Relaxed structures: amorphous Fe52Ni24B12Co12

A learned potential made each cell by melting and quenching, and DFT then relaxed it at 0 K.

A cell of the glass, with its volume free (12 B, 12 Co, 52 Fe and 24 Ni atoms), relaxed in r2SCAN:
100
Lattice="10.266 0 0 0 10.266 0 0 0 10.266" pbc="T T T"
Ni 6.633 0.748 0.005
Ni 5.751 6.915 0.134
Fe 4.36 4.64 0.195
Fe 3.493 7.708 0.153
Fe 1.738 9.505 0.239
Fe 1.786 3.565 0.312
Fe 9.891 8.489 0.256
Fe 8.216 2.543 0.356
Co 8.371 6.684 0.419
Fe 2.983 1.454 0.534
Fe 0.075 5.22 0.461
Fe 0.442 1.254 0.592
Co 4.503 9.93 0.657
Co 7.19 8.862 0.784
Fe 7.055 4.727 0.88
Ni 5.299 2.283 1.103
Ni 2.425 5.787 1.201
Fe 8.629 0.458 1.892
B 5.455 4.01 2.016
Fe 0.749 7.256 2.019
B 0.307 9.492 1.982
B 1.756 2.48 2.107
Fe 9.915 3.086 2.104
Co 3.419 3.583 2.055
Fe 4.649 5.942 2.119
Fe 6.866 7.017 2.346
Ni 4.93 8.345 2.273
Ni 6.137 0.325 2.427
Fe 2.639 9.223 2.351
Fe 9.028 5.703 2.498
Fe 8.848 8.298 2.629
Fe 7.459 2.597 2.726
Fe 3.659 1.134 2.776
Fe 1.06 0.821 3.007
Fe 1.212 4.7 2.979
Ni 6.706 4.805 3.424
Ni 2.662 6.825 3.48
Ni 5.201 2.844 3.604
B 9.619 10.118 3.713
Co 0.943 8.703 3.914
Ni 3.559 4.681 4.072
Ni 2.1 2.688 4.214
Ni 5.268 6.679 4.223
Fe 8.94 4.215 4.269
Co 7.613 0.535 4.352
Ni 9.59 1.89 4.404
Fe 3.836 8.654 4.394
Fe 6.303 8.88 4.372
Fe 0.139 6.559 4.553
Fe 7.901 6.683 4.608
Fe 5.047 0.802 4.733
Ni 2.599 0.282 4.854
B 2.059 5.612 4.925
Ni 8.751 8.808 4.956
B 3.924 2.72 5.155
Co 7.173 2.709 5.291
Fe 0.653 4.193 5.464
Fe 5.329 4.468 5.487
B 7.401 4.829 5.458
Co 0.381 10.149 5.61
Ni 3.647 6.34 5.974
B 5.063 7.823 5.983
Ni 2.051 8.396 6.106
Fe 0.949 1.93 6.439
Co 6.328 6.393 6.405
Fe 2.844 4.026 6.518
Co 9.092 3.127 6.603
Co 4.305 9.523 6.58
Fe 8.715 0.521 6.69
Fe 6.197 0.586 6.702
Ni 3.412 1.527 6.745
Fe 9.088 5.581 6.666
Fe 9.873 8.033 6.804
Fe 7.049 8.609 6.762
B 2.081 0.011 6.871
Fe 1.346 6.159 6.856
Fe 5.277 2.789 7.021
Ni 7.078 4.29 7.333
Fe 4.838 5.145 7.981
Ni 4.274 7.431 8.022
Fe 0.72 4.089 8.118
Fe 7.468 2.057 8.181
Fe 0.416 9.945 8.208
B 7.283 10.23 8.347
Co 1.699 7.934 8.505
Ni 9.823 2.024 8.593
Fe 7.146 6.439 8.585
Fe 3.221 9.717 8.622
Fe 1.911 1.5 8.661
Fe 8.384 8.451 8.687
Fe 3.469 3.268 8.765
Ni 9.997 6.535 8.782
Fe 4.825 1.224 8.882
Fe 2.466 5.647 8.995
Fe 5.704 8.99 9.018
Fe 8.646 4.405 9.078
Ni 6.067 3.442 9.347
Ni 8.79 0.244 9.681
B 10.118 3.249 10.118
B 1.274 7.062 10.244

A cell of the glass, with its volume free (12 B, 12 Co, 52 Fe and 24 Ni atoms), relaxed in r2SCAN:
100
Lattice="10.2791 0 0 0 10.2791 0 0 0 10.2791" pbc="T T T"
Co 1.731 2.337 0.043
Co 9.522 2.493 0.328
Fe 0.29 4.974 0.289
Ni 1.89 9.963 0.523
Ni 4.834 0.083 0.624
Fe 4.604 6.012 0.619
Fe 0.621 7.611 0.619
Ni 7.108 1.513 0.831
Ni 3.97 2.408 0.845
Ni 9.261 10.205 0.837
Fe 6.98 9.236 1.011
Fe 5.83 3.743 1.149
Fe 8.253 4.275 1.197
Fe 7.096 6.529 1.173
Ni 2.557 4.586 1.3
B 9.241 6.321 1.295
Ni 2.741 6.966 1.8
Co 5.219 7.913 1.76
Fe 0.672 1.311 2.033
B 2.219 2.815 1.997
Ni 0.354 3.736 2.344
Fe 8.975 8.136 2.318
Ni 3.383 9.054 2.32
Fe 3.121 0.999 2.42
Fe 1.031 8.916 2.476
Ni 8.698 2.117 2.613
Fe 0.686 6.224 2.641
Ni 5.657 1.638 2.827
Ni 5.473 5.73 2.795
B 5.352 9.713 2.805
Ni 7.391 0.005 2.973
Fe 4.089 3.435 3.135
Fe 6.945 3.741 3.342
Fe 8.628 5.673 3.302
Ni 9.647 10.248 3.404
Fe 6.908 7.872 3.531
Ni 3.023 5.496 3.638
Fe 1.741 2.586 4.019
B 3.978 9.707 4.023
Fe 1.846 10.222 4.267
Fe 9.501 3.534 4.433
B 6.732 5.857 4.373
Fe 4.75 7.607 4.446
Fe 2.275 7.775 4.367
Ni 10.138 7.94 4.462
Co 3.863 1.383 4.64
Ni 7.813 1.622 4.825
Co 5.068 4.811 4.874
Fe 1.039 5.225 4.895
Fe 5.865 10.233 4.881
Ni 8.213 9.336 5.057
Fe 10.26 1.256 5.221
Fe 5.713 2.614 5.322
Fe 8.285 6.765 5.455
Ni 7.566 4.377 5.552
Fe 3.213 3.582 5.656
Fe 3.419 6.213 6.018
Fe 3.702 9.468 6.071
Fe 2.242 1.245 6.311
Ni 0.918 3.227 6.29
Co 1.044 7.015 6.381
Fe 6.055 6.17 6.498
Fe 1.057 9.414 6.489
Ni 9.646 5.132 6.737
Fe 6.635 8.514 6.682
Fe 8.906 2.683 6.833
B 4.67 7.777 6.768
Fe 9.032 0.12 6.943
Fe 6.763 0.839 7.05
Ni 9.315 8.108 7.022
Co 4.496 1.519 7.091
Ni 4.655 4.219 7.325
Fe 6.715 3.354 7.596
Co 2.024 5.121 7.577
Fe 2.727 7.948 7.7
Ni 0.533 1.324 7.992
Fe 7.822 6.586 8.101
Fe 2.783 2.747 8.163
Fe 4.962 9.618 8.212
Fe 4.504 6.407 8.363
Fe 2.63 0.102 8.557
Fe 0.408 3.57 8.559
Fe 0.14 6.557 8.634
Co 7.69 9.37 8.625
Fe 8.607 4.24 8.846
Fe 8.289 1.519 8.905
Co 0.123 9.355 8.983
Fe 5.392 2.078 9.234
B 1.791 8.412 9.431
Fe 6.422 5.08 9.45
B 6.42 0.28 9.586
Co 4.001 4.237 9.569
B 2.022 4.265 9.597
Fe 6.021 7.86 9.583
Fe 2.408 6.323 9.71
B 7.246 3.107 9.897
B 0.406 0.851 10.003
B 8.613 5.841 10.013
Fe 8.67 7.898 10.065
Co 3.714 8.317 10.101

A cell of the glass, with its volume free (12 B, 12 Co, 52 Fe and 24 Ni atoms), relaxed in r2SCAN:
100
Lattice="10.2551 0 0 0 10.2551 0 0 0 10.2551" pbc="T T T"
Fe 3.731 7.573 0.097
Co 7.453 9.434 0.136
Ni 9.095 3.327 0.424
B 2.847 5.459 0.427
Fe 1.745 2.028 0.556
Fe 7.241 5.11 0.601
B 7.22 2.941 0.751
Ni 3.454 3.662 0.902
Fe 5.025 9.402 0.889
Co 6.111 7.335 1.003
Ni 10.026 8.61 1.108
Fe 2.447 9.555 1.123
Fe 4.104 1.416 1.322
Ni 1.641 6.937 1.283
Fe 6.48 1.209 1.482
Fe 8.904 0.884 1.55
Fe 9.569 5.371 1.629
Fe 5.586 3.591 1.963
Ni 0.116 2.797 2.188
Fe 1.604 4.625 2.171
Ni 3.766 5.845 2.155
Ni 0.866 0.553 2.275
Ni 8.192 7.309 2.377
B 5.029 0.013 2.693
Fe 7.981 3.148 2.708
Fe 6.915 9.447 2.68
Fe 6.052 5.789 2.782
Fe 4.137 8.178 3.061
B 2.303 6.747 3.226
Co 1.62 8.71 3.2
Ni 3.192 0.461 3.303
B 7.837 1.038 3.344
Fe 9.306 9.273 3.313
Ni 0.22 6.726 3.411
Co 3.825 3.392 3.606
Fe 5.837 1.637 3.757
Fe 1.745 2.419 3.828
Fe 8.187 5.433 3.932
Fe 10.093 4.064 4.105
B 1.321 0.192 4.209
Fe 9.747 1.358 4.236
Fe 6.422 7.65 4.172
Ni 6.12 3.986 4.341
Fe 2.102 4.999 4.402
Fe 4.308 5.857 4.59
Fe 5.241 9.825 4.763
Co 8.056 2.645 5.036
Ni 2.085 7.394 5.129
Fe 8.639 7.542 5.094
Fe 7.735 10.142 5.155
Fe 3.766 1.637 5.396
Co 2.825 9.583 5.45
Fe 0.221 9.134 5.573
Ni 0.192 5.87 5.664
Fe 4.459 7.813 5.844
Ni 1.306 1.193 5.935
Fe 6.436 5.949 5.979
Fe 6.223 1.631 6.198
Fe 2.254 3.473 6.242
B 6.716 3.754 6.243
Fe 4.553 4.005 6.162
Fe 10.139 3.053 6.348
Co 8.467 4.787 6.329
Co 2.637 5.791 6.646
Co 6.612 8.203 6.653
B 8.55 8.975 6.741
B 2.917 0.546 7.13
Fe 9.345 0.749 7.114
Ni 4.77 10.04 7.105
Ni 0.841 7.403 7.388
Ni 7.895 2.713 7.55
Fe 8.793 6.882 7.456
Fe 4.33 2.099 7.726
Fe 1.183 9.878 7.707
Ni 0.754 4.792 7.783
Fe 4.604 6.264 7.764
Fe 3.096 8.337 7.767
Fe 7.183 10.231 7.826
Ni 6.087 4.282 8.065
Fe 1.92 2.104 8.257
Fe 3.351 4.111 8.614
B 7.507 8.276 8.574
Ni 6.707 6.47 8.716
Fe 9.457 8.924 8.714
Co 10.019 2.498 8.754
Co 8.726 4.905 8.775
Fe 2.362 6.267 8.94
Fe 5.427 8.542 8.86
Co 3.225 0.091 9.243
Ni 5.538 0.68 9.401
B 7.491 3.454 9.363
Fe 7.977 1.364 9.588
Fe 0.081 6.51 9.625
Ni 1.499 8.45 9.584
B 3.559 2.136 9.702
Fe 0.238 0.423 9.903
Fe 5.495 2.936 9.873
Fe 1.034 4.295 10.108
Ni 4.903 5.425 10.153
Ni 8.32 7.217 10.224

A cell of the glass, with its volume free (12 B, 12 Co, 52 Fe and 24 Ni atoms), relaxed in r2SCAN:
100
Lattice="10.2721 0 0 0 10.2721 0 0 0 10.2721" pbc="T T T"
B 9.802 1.203 0.105
Fe 7.993 2.753 0.162
Fe 9.185 9.404 0.223
Fe 6.302 6.835 0.352
B 5.328 4.876 0.702
Co 3.372 4.154 0.817
Fe 5.64 2.699 0.862
Ni 2.26 7.971 0.915
Ni 1.05 0.001 0.964
Fe 1.196 5.699 1.029
Fe 7.501 0.56 1.096
Co 1.386 2.502 1.235
Ni 9.763 3.925 1.332
Fe 3.378 10.149 1.432
Fe 7.21 4.808 1.617
Fe 3.945 6.381 1.592
Fe 5.357 8.814 1.673
Fe 7.643 8.274 1.766
Fe 0.067 8.142 2.011
Co 9.524 1.362 2.139
Fe 9.039 6.217 2.063
Co 5.633 0.743 2.396
B 8.917 9.71 2.414
Ni 3.644 2.173 2.469
Fe 4.9 4.259 2.627
Fe 2.129 4.173 2.841
Fe 7.591 2.859 2.88
B 0.29 2.911 2.972
Ni 1.915 6.631 3.042
Fe 6.267 6.633 2.987
Ni 2.025 9.044 3.06
Fe 1.598 1.252 3.362
Co 10.224 4.787 3.572
Fe 4.064 7.656 3.619
B 3.649 5.618 3.729
Fe 7.629 0.464 3.835
Fe 3.942 -0.001 3.906
Fe 10.218 9.825 4.004
Fe 8.31 8.281 4.138
Ni 6.03 9.02 4.076
Fe 5.541 2.162 4.206
Fe 8.116 5.719 4.288
Ni 0.067 7.091 4.41
Fe 9.383 2.028 4.55
Fe 3.611 3.779 4.638
Fe 5.899 4.73 4.628
B 2 9.924 4.858
Co 1.188 3.107 5.05
Ni 1.809 5.41 5.095
Ni 2.263 7.87 5.263
Fe 3.107 1.687 5.504
Fe 7.701 3.525 5.645
Fe 6.428 6.967 5.578
Ni 4.052 6.06 5.743
Co 9.697 4.899 5.823
Co 0.771 0.827 5.899
Fe 4.528 8.364 5.916
Fe 5.16 0.417 6.039
Fe 7.304 1.284 6.242
Co 8.969 10.044 6.162
Ni 8.91 7.25 6.271
Ni 5.209 2.931 6.352
B 7.809 5.541 6.413
Fe 0.618 8.756 6.663
Fe 6.901 9.011 6.745
Co 2.853 9.967 6.717
Fe 9.429 2.273 7.011
Fe 3.135 4.089 6.977
Ni 6.045 4.932 7.087
Fe 1.025 6.39 7.103
Ni 0.831 3.995 7.334
Fe 1.866 1.84 7.716
Fe 2.776 7.847 7.792
B 6.25 0.479 8.017
Ni 8.519 4.413 8.01
Fe 5.031 6.866 7.998
Fe 4.272 1.6 8.076
Ni 7.384 6.737 8.059
Fe 4.734 9.384 8.095
B 9.481 6.77 8.181
Ni 8.882 8.675 8.203
Fe 6.68 2.634 8.269
Fe 0.242 0.163 8.499
Ni 8.14 0.752 8.823
Fe 4.508 3.936 8.936
Ni 10.06 2.798 9.25
Ni 0.112 5.326 9.234
Fe 1.979 3.729 9.334
Ni 2.684 6.063 9.345
Ni 2.572 9.944 9.276
Fe 0.725 7.897 9.416
Co 6.665 4.79 9.461
Fe 6.833 8.907 9.465
B 1.314 1.452 9.741
B 4.597 5.924 9.822
Ni 4.236 8.107 9.966
Fe 5.325 0.436 10.066
Co 8.727 6.984 10.121
B 8.624 4.823 10.158
Fe 3.331 1.848 10.253
